Relaxed surfaces of Sc2PdGa8 (P4/mmm)

Miller indices refer to the conventional cell with roughly a = 4.2 Å, c = 10.9 Å. A slab's termination, or an adsorbate's site, needn't be the most stable one. Unless it was free, the lattice is the bulk crystal's, which may come from another functional.

A (112) slab (64 Ga, 8 Pd and 16 Sc atoms), relaxed in r2SCAN:
88
Lattice="11.8307 0 0 0 12.2488 0 0 0 25.2596" pbc="T T F"
Pd 0 11.951 7.615
Ga 1.499 10.014 7.822
Ga 10.332 10.014 7.822
Ga 4.619 10.038 8.037
Ga 7.212 10.038 8.037
Ga 5.915 7.61 8.285
Ga 0 7.667 8.271
Sc 2.96 7.733 8.546
Sc 8.871 7.733 8.546
Ga 1.533 5.263 8.692
Ga 4.377 5.266 8.714
Ga 7.454 5.266 8.714
Ga 10.298 5.263 8.692
Ga 3 2.894 8.898
Ga 8.83 2.894 8.898
Ga 4.559 0.512 9.128
Ga 7.271 0.512 9.128
Sc 0 2.892 9.114
Ga 1.599 0.597 9.214
Ga 10.231 0.597 9.214
Sc 5.915 2.928 9.209
Pd 3.053 10.883 9.907
Pd 8.778 10.883 9.907
Ga 1.439 8.923 10.517
Ga 10.392 8.923 10.517
Ga 4.499 8.847 10.613
Ga 7.332 8.847 10.613
Sc 0 6.429 11.121
Ga 2.958 6.494 11.077
Ga 8.872 6.494 11.077
Sc 5.915 6.394 11.228
Ga 1.529 3.973 11.275
Ga 4.381 3.978 11.317
Ga 7.45 3.978 11.317
Ga 10.301 3.973 11.275
Ga 0 1.455 11.506
Ga 5.915 1.474 11.611
Sc 2.97 1.488 11.701
Sc 8.861 1.488 11.701
Ga 1.503 11.341 11.867
Ga 10.328 11.341 11.867
Ga 4.453 11.327 11.953
Ga 7.377 11.327 11.953
Pd 0 9.413 12.57
Pd 5.915 9.371 12.69
Ga 1.462 7.457 13.307
Ga 10.369 7.457 13.307
Ga 4.412 7.443 13.392
Ga 7.418 7.443 13.392
Sc 2.946 5.047 13.558
Sc 8.885 5.047 13.558
Ga 0 5.061 13.649
Ga 5.915 5.08 13.753
Ga 1.535 2.558 13.943
Ga 10.296 2.558 13.943
Sc 0 0.142 14.032
Ga 4.386 2.562 13.985
Ga 7.445 2.562 13.985
Sc 5.915 0.106 14.139
Ga 2.957 0.041 14.183
Ga 8.874 0.041 14.183
Ga 1.417 9.938 14.646
Ga 10.414 9.938 14.646
Ga 4.477 9.861 14.743
Ga 7.354 9.861 14.743
Pd 2.863 7.902 15.353
Pd 8.968 7.902 15.353
Ga 4.316 5.938 16.046
Ga 7.515 5.938 16.046
Sc 0 3.608 16.05
Sc 5.915 3.643 16.146
Ga 1.356 6.024 16.132
Ga 10.475 6.024 16.132
Ga 2.915 3.641 16.362
Ga 8.916 3.641 16.362
Ga 1.539 1.27 16.546
Ga 10.292 1.27 16.546
Ga 4.383 1.273 16.568
Ga 7.448 1.273 16.568
Sc 2.956 11.051 16.714
Sc 8.875 11.051 16.714
Ga 5.915 11.117 16.989
Ga 0 11.174 16.975
Ga 1.297 8.746 17.223
Ga 10.534 8.746 17.223
Ga 4.417 8.77 17.438
Ga 7.414 8.77 17.438
Pd 5.915 6.833 17.645
